Relaxed structures from a DFT study of an O vacancy near the interface of amorphous HfO2 on amorphous Al2O3

They can include metastable forms and reference structures, such as a clean host or a free molecule. Learned potentials proposed many of the starting structures, and made any amorphous part.

A reaction's end (Al52HHf40O157, charge +1), relaxed in HSE06:
250
Lattice="11 0 0 0 11 0 0 0 23.3476" pbc="T T T"
Al 3.33 7.164 0.016
O 0.76 4.505 0.139
Hf 0.057 6.539 0.266
Hf 1.217 9.491 0.294
Hf 4.698 2.248 0.417
O 2.445 0.15 0.548
O 9.676 3.065 0.493
O 3.778 5.449 0.524
O 7.112 7.249 0.607
Hf 8.175 1.826 0.777
Hf 4.496 9.994 1.023
O 10.022 8.193 1.147
Hf 8.045 8.935 1.056
O 1.793 7.628 1.152
O 4.414 7.831 1.353
O 8.603 10.975 1.473
O 7.465 4.966 1.553
O 0.982 1.903 1.668
Hf 5.358 5.774 1.831
O 6.317 9.832 1.785
O 5.062 3.71 1.937
O 4.403 1.096 2.008
O 10.172 5.58 1.991
Hf 0.059 3.727 2.117
O 0.852 9.916 2.285
O 7.056 1.749 2.584
Hf 2.33 0.7 2.76
O 3.43 9.889 2.776
O 1.672 4.37 2.944
Hf 2.861 7.946 3.063
Hf 10.604 8.481 3.125
O 8.413 9.038 3.145
Hf 8.455 5.25 3.269
O 3.88 6.245 3.3
Hf 7.415 10.9 3.349
O 9.554 3.468 3.528
O 6.598 6.416 3.489
Hf 5.296 2.558 3.63
O 1.091 7.308 3.571
O 3.46 1.834 4.121
O 9.379 6.975 4.131
O 7.131 3.984 4.359
O 8.972 0.579 4.485
O 1.273 0.819 4.466
Hf 2.657 4.978 4.512
O 4.57 4.165 4.558
Hf 7.425 7.915 4.694
O 6.319 9.736 4.658
O 10.709 9.209 4.973
O 6.474 1.552 5.144
Hf 8.4 2.525 5.073
O 3.115 8.3 5.182
Hf 10.761 0.131 5.518
O 1.847 3.453 5.548
Hf 5.754 5.504 5.6
O 1.253 6.038 5.745
O 7.755 6.102 5.806
O 5.707 7.557 5.789
O 4.185 0.261 6.032
Hf 4.697 9.32 5.975
Hf 2.632 1.619 6.122
Hf 10.355 7.2 6.055
O 10.27 2.098 6.2
O 10.025 5.105 6.176
O 8.54 8.631 6.183
O 3.804 5.763 6.321
O 1.411 0.03 6.871
O 8.1 3.175 6.947
Hf 2.545 7.188 6.927
O 4.372 2.81 7.007
Hf 0.637 4.172 6.983
Hf 5.649 1.252 7.19
O 0.779 8.232 7.218
O 9.892 10.633 7.424
O 6.255 5.016 7.516
Hf 8.399 5.12 7.529
O 7.721 0.812 7.561
Hf 7.942 9.831 7.604
O 5.886 10.06 7.597
O 1.583 2.467 7.83
O 3.665 8.692 7.796
O 9.508 6.965 7.879
Hf 9.427 1.822 8.11
O 1.596 5.583 8.181
O 10.103 3.839 8.433
Hf 0.62 9.925 8.396
O 3.867 0.76 8.595
Hf 4.947 4.034 8.713
O 6.013 2.334 8.95
O 10.989 0.798 9.384
O 8.412 9.252 9.403
Hf 4.272 9.918 9.394
Hf 2.24 1.639 9.575
O 3.187 3.505 9.591
O 8.38 5.486 9.568
O 4.221 5.842 9.573
O 2.132 10.332 9.729
Hf 9.434 7.35 9.896
O 0.086 8.615 9.94
O 8.904 2.213 10.028
Hf 2.201 5.297 9.994
O 5.755 8.426 10.034
O 5.886 10.922 10.331
O 0.831 3.92 10.542
O 2.345 7.218 10.532
Hf 9.607 4.103 10.556
O 5.651 3.919 10.825
Hf 5.668 1.845 10.908
Hf 4.506 7.231 10.998
O 10.478 6.08 11.073
Hf 7.251 9.612 11.088
O 3.761 1.495 11.205
Hf 10.201 0.91 11.328
O 3.684 9.127 11.265
O 1.33 1.508 11.536
O 8.342 7.867 11.503
Hf 1.572 8.951 11.458
O 8.229 0.301 11.769
O 10.25 2.777 12.121
O 8.244 4.433 12.069
Al 6.515 4.739 12.082
O 6.109 6.479 12.079
O 10.978 10.159 12.111
Al 0.956 3.262 12.191
H 3.291 5.938 12.301
Al 2.77 1.238 12.698
O 6.472 2.07 12.745
Al 10.769 6.295 12.818
Al 7.479 7.318 12.996
O 1.118 7.488 12.968
O 6.825 9.092 13.008
O 0.733 4.827 13.125
O 2.129 10.472 13.206
Al 8.105 1.326 13.362
O 2.279 2.921 13.356
O 4.254 0.653 13.635
O 9.069 6.337 13.584
O 9.83 0.769 13.653
Al 2.679 6.65 13.746
O 6.57 4.591 13.874
Al 0.331 10.694 13.885
Al 8.361 4.545 13.989
O 3.563 8.208 13.976
Al 5.623 1.538 14.234
O 8.63 2.812 14.297
Al 3.589 10.04 14.26
O 4.35 5.873 14.52
O 7.02 0.457 14.552
Al 1.529 4.086 14.695
Al 6.832 9.691 14.685
O 6.75 7.311 14.752
O 0.863 1.212 14.886
Al 10.222 2.132 14.907
Al 4.899 7.535 15.04
Al 5.374 4.614 15.149
O 1.931 5.833 15.152
O 10.815 9.647 15.212
O 10.829 3.822 15.336
O 5.169 9.505 15.295
O 5.213 2.808 15.403
O 8.23 9.163 15.627
O 8.414 5.201 15.803
O 3.067 10.813 15.773
Al 8.214 7.282 15.892
Al 2.189 1.344 16.043
O 2.396 3.194 16.003
O 9.987 7.069 16.205
O 9.634 1.207 16.303
Al 10.234 5.175 16.448
Al 9.322 10.408 16.355
Al 0.053 8.452 16.498
O 4.331 7.364 16.701
O 5.843 4.881 16.894
Al 2.23 6.239 16.874
Al 4.35 10.301 16.999
Al 5.502 2.406 17.169
O 1.615 7.916 17.164
O 5.29 0.734 17.304
Al 7.631 4.66 17.343
O 7.243 2.847 17.372
O 0.691 5.496 17.397
O 7.374 7.145 17.492
Al 8.512 1.652 17.556
O 10.355 9.692 17.629
O 8.022 10.972 17.608
O 2.472 1.542 17.751
Al 2.528 3.378 17.799
Al 5.638 7.625 17.825
O 9.559 4.359 17.931
O 3.179 5.174 17.93
O 5.546 9.346 18.026
O 2.968 10.064 18.198
O 4.397 3.165 18.418
Al 4.896 4.983 18.459
Al 2.122 8.657 18.692
Al 6.896 10.238 18.701
O 1.156 3.537 18.965
O 9.137 2.037 19.128
Al 0.137 5.044 19.065
O 7.614 5.117 19.087
Al 2.693 0.5 19.247
O 5.33 6.581 19.183
Al 10.701 10.367 19.229
Al 8.028 6.95 19.276
O 9.748 6.845 19.525
O 7.677 8.841 19.494
O 0.867 0.617 19.561
Al 8.809 3.818 19.58
O 0.678 8.976 19.677
O 1.125 6.239 19.991
O 3.059 7.913 19.952
O 6.714 0.416 20.09
Al 1.008 2.289 20.199
O 2.759 1.985 20.282
O 5.354 4.43 20.268
Al 3.978 3.208 20.389
O 9.456 10.769 20.381
Al 8.272 1.266 20.52
O 10.248 4.216 20.548
Al 0.02 7.546 20.469
O 3.785 10.638 20.534
Al 2.701 6.304 20.793
O 7.83 3.019 20.852
Al 5.737 6.088 20.975
O 7.283 6.976 21.01
O 2.996 4.528 21.135
Al 3.997 8.885 21.133
Al 5.292 0.286 21.248
Al 7.266 8.716 21.196
O 5.065 2.234 21.427
O 5.683 9.37 21.5
Al 6.384 3.482 21.632
O 4.337 6.965 21.718
O 0.497 2.415 21.909
Al 9.565 10.624 22.121
O 0.097 8.089 22.182
O 8.496 1.001 22.298
Al 10.391 3.87 22.341
O 6.404 5.089 22.396
O 1.955 6.345 22.444
O 8.402 9.31 22.424
O 9.461 5.55 22.721
O 3.151 8.976 22.776
Al 2.518 4.561 22.903
O 0.109 10.957 22.856
O 5.164 0.356 23.032
O 2.835 2.794 23.241
Al 1.36 1.544 23.277
O 6.62 2.707 23.286
Al 7.783 5.737 23.298

A reaction's end (Al52HHf40O157, charge +1), relaxed in HSE06:
250
Lattice="11 0 0 0 11 0 0 0 23.3476" pbc="T T T"
Al 3.327 7.167 0.005
O 0.763 4.51 0.135
Hf 0.055 6.541 0.264
Hf 1.212 9.491 0.284
Hf 4.698 2.262 0.416
O 2.443 0.151 0.54
O 9.678 3.069 0.486
O 3.778 5.452 0.51
O 7.101 7.236 0.626
Hf 8.175 1.829 0.774
Hf 8.031 8.934 1.038
Hf 4.484 9.998 1.01
O 1.788 7.626 1.143
O 10.006 8.19 1.135
O 4.406 7.836 1.343
O 8.593 10.973 1.464
O 7.465 4.954 1.555
O 0.981 1.907 1.656
Hf 5.357 5.787 1.823
O 6.305 9.833 1.773
O 5.058 3.72 1.933
O 4.396 1.106 2.005
O 10.166 5.579 1.986
Hf 0.05 3.726 2.112
O 0.844 9.912 2.275
O 7.048 1.749 2.576
Hf 2.325 0.704 2.75
O 3.423 9.892 2.767
O 1.664 4.371 2.937
Hf 2.849 7.951 3.059
Hf 10.589 8.482 3.112
O 8.396 9.034 3.132
Hf 8.445 5.244 3.273
O 3.869 6.25 3.29
Hf 7.393 10.895 3.336
O 9.54 3.461 3.518
O 6.583 6.411 3.482
Hf 5.288 2.561 3.624
O 1.077 7.309 3.564
O 3.451 1.834 4.117
O 9.368 6.975 4.119
O 7.111 3.974 4.347
O 1.255 0.83 4.445
O 8.954 0.571 4.467
Hf 2.645 4.985 4.504
O 4.552 4.166 4.553
Hf 7.411 7.912 4.682
O 6.304 9.729 4.652
O 10.693 9.21 4.958
O 6.456 1.542 5.132
Hf 8.379 2.513 5.057
O 3.103 8.295 5.179
Hf 10.745 0.136 5.492
O 1.834 3.459 5.54
Hf 5.736 5.501 5.593
O 1.242 6.039 5.745
O 7.743 6.086 5.782
O 5.699 7.553 5.786
O 4.166 0.253 6.031
Hf 10.35 7.193 6.035
Hf 4.681 9.313 5.973
Hf 2.62 1.624 6.108
O 10.246 2.088 6.182
O 10.018 5.096 6.156
O 8.528 8.619 6.171
O 3.791 5.764 6.317
O 1.396 0.033 6.845
O 8.081 3.168 6.93
Hf 2.531 7.18 6.938
O 4.353 2.802 7.005
Hf 0.635 4.181 6.983
Hf 5.623 1.243 7.194
O 0.766 8.232 7.2
O 9.872 10.633 7.402
O 6.237 5.012 7.509
Hf 8.385 5.111 7.506
O 7.699 0.809 7.55
Hf 7.922 9.828 7.581
O 5.87 10.044 7.596
O 1.57 2.463 7.819
O 3.655 8.682 7.799
O 9.498 6.949 7.855
Hf 9.408 1.816 8.09
O 1.597 5.579 8.186
O 10.086 3.835 8.411
Hf 0.6 9.932 8.358
O 3.859 0.74 8.6
Hf 4.939 4.036 8.725
O 5.992 2.328 8.945
O 10.969 0.8 9.365
O 8.372 9.231 9.376
Hf 4.268 9.893 9.409
O 8.35 5.477 9.546
Hf 2.236 1.638 9.564
O 3.173 3.496 9.584
O 4.202 5.826 9.623
O 2.104 10.328 9.711
Hf 9.4 7.346 9.863
O 0.043 8.629 9.899
O 8.883 2.212 10.009
Hf 2.187 5.287 10.021
O 5.728 8.434 10.115
O 5.883 10.924 10.313
O 0.799 3.913 10.521
Hf 9.596 4.097 10.524
O 2.298 7.224 10.522
O 5.677 3.903 10.816
Hf 5.665 1.832 10.906
O 10.445 6.075 11.029
Hf 4.42 7.204 11.069
Hf 7.23 9.594 11.076
O 3.756 1.495 11.203
Hf 10.185 0.92 11.306
O 3.631 9.131 11.281
Hf 1.52 8.993 11.39
O 1.322 1.52 11.522
O 8.34 7.861 11.498
O 8.228 0.295 11.767
O 10.233 2.778 12.109
O 8.268 4.436 12.066
Al 6.541 4.726 12.065
O 6.109 6.449 12.107
O 10.964 10.186 12.088
Al 0.931 3.285 12.181
Al 2.752 1.253 12.689
O 6.477 2.039 12.751
Al 10.664 6.314 12.77
O 0.924 7.587 12.921
Al 7.456 7.319 12.985
O 6.811 9.085 13.001
O 0.669 4.875 13.107
O 2.111 10.49 13.214
O 2.255 2.951 13.339
Al 8.115 1.299 13.366
Al 2.445 6.764 13.521
O 4.243 0.654 13.624
H 4.325 5.673 13.64
O 9.011 6.346 13.59
O 9.838 0.764 13.662
O 6.599 4.508 13.864
Al 0.329 10.694 13.876
Al 8.39 4.521 13.979
O 3.459 8.206 14.089
Al 5.639 1.484 14.226
O 8.642 2.792 14.306
Al 3.562 10.049 14.268
O 7.03 0.415 14.556
O 4.54 5.757 14.611
Al 1.556 4.139 14.662
Al 6.838 9.642 14.688
O 6.727 7.345 14.762
O 0.882 1.215 14.879
Al 10.246 2.13 14.904
O 2.028 5.878 15.069
Al 4.862 7.569 15.051
Al 5.556 4.462 15.246
O 10.825 9.651 15.213
O 10.853 3.834 15.315
O 5.16 9.492 15.294
O 5.291 2.691 15.492
O 8.245 9.151 15.638
O 8.423 5.183 15.801
O 3.128 10.877 15.785
Al 8.224 7.273 15.879
Al 2.202 1.381 16.029
O 2.419 3.22 15.975
O 10.002 7.06 16.188
O 9.683 1.21 16.316
Al 10.276 5.186 16.428
Al 9.335 10.407 16.36
Al 0.067 8.447 16.492
O 4.298 7.268 16.689
Al 2.333 6.27 16.816
O 5.903 4.859 16.942
Al 4.338 10.299 17.028
O 1.634 7.922 17.154
Al 5.572 2.322 17.274
O 0.765 5.497 17.34
O 7.295 2.845 17.425
Al 7.692 4.683 17.386
O 5.395 0.639 17.515
O 7.379 7.107 17.477
Al 8.579 1.658 17.578
O 10.367 9.679 17.629
O 8.046 10.991 17.606
O 2.525 1.562 17.735
Al 2.555 3.396 17.774
Al 5.633 7.568 17.804
O 9.605 4.4 17.938
O 3.221 5.152 17.91
O 5.507 9.276 17.977
O 2.947 10.074 18.192
O 4.438 3.137 18.436
Al 4.923 4.948 18.485
Al 6.79 10.319 18.619
Al 2.117 8.657 18.691
O 1.18 3.535 18.936
Al 0.192 5.044 19.019
O 7.656 5.134 19.123
Al 2.689 0.513 19.243
O 9.194 2.054 19.153
O 5.335 6.558 19.178
Al 10.704 10.369 19.226
Al 8.022 7 19.273
O 7.603 8.893 19.436
O 0.862 0.637 19.524
O 9.735 6.93 19.522
Al 8.846 3.838 19.607
O 0.698 8.998 19.693
O 3.076 7.918 19.936
O 1.132 6.263 19.958
O 6.714 0.436 20.093
Al 0.998 2.302 20.185
O 2.749 1.989 20.288
O 5.361 4.428 20.281
Al 3.975 3.205 20.403
O 9.461 10.766 20.381
Al 8.283 1.265 20.517
O 10.297 4.24 20.543
Al 0.024 7.564 20.469
O 3.789 10.649 20.518
Al 2.707 6.313 20.78
O 7.852 3.025 20.856
Al 5.751 6.102 20.976
O 7.272 7.028 20.993
O 2.991 4.535 21.12
Al 7.254 8.773 21.146
Al 3.997 8.895 21.126
Al 5.291 0.299 21.251
O 5.068 2.241 21.432
O 5.671 9.393 21.514
Al 6.398 3.487 21.629
O 4.34 6.971 21.71
O 0.494 2.415 21.9
Al 9.563 10.623 22.121
O 0.102 8.098 22.185
O 8.498 1.004 22.297
Al 10.4 3.875 22.338
O 6.43 5.101 22.383
O 1.952 6.349 22.427
O 8.388 9.317 22.408
O 9.462 5.552 22.715
O 3.143 8.979 22.764
Al 2.516 4.567 22.892
O 0.108 10.961 22.851
O 5.157 0.37 23.034
O 2.835 2.799 23.227
Al 1.359 1.546 23.267
O 6.624 2.716 23.283
Al 7.792 5.734 23.313
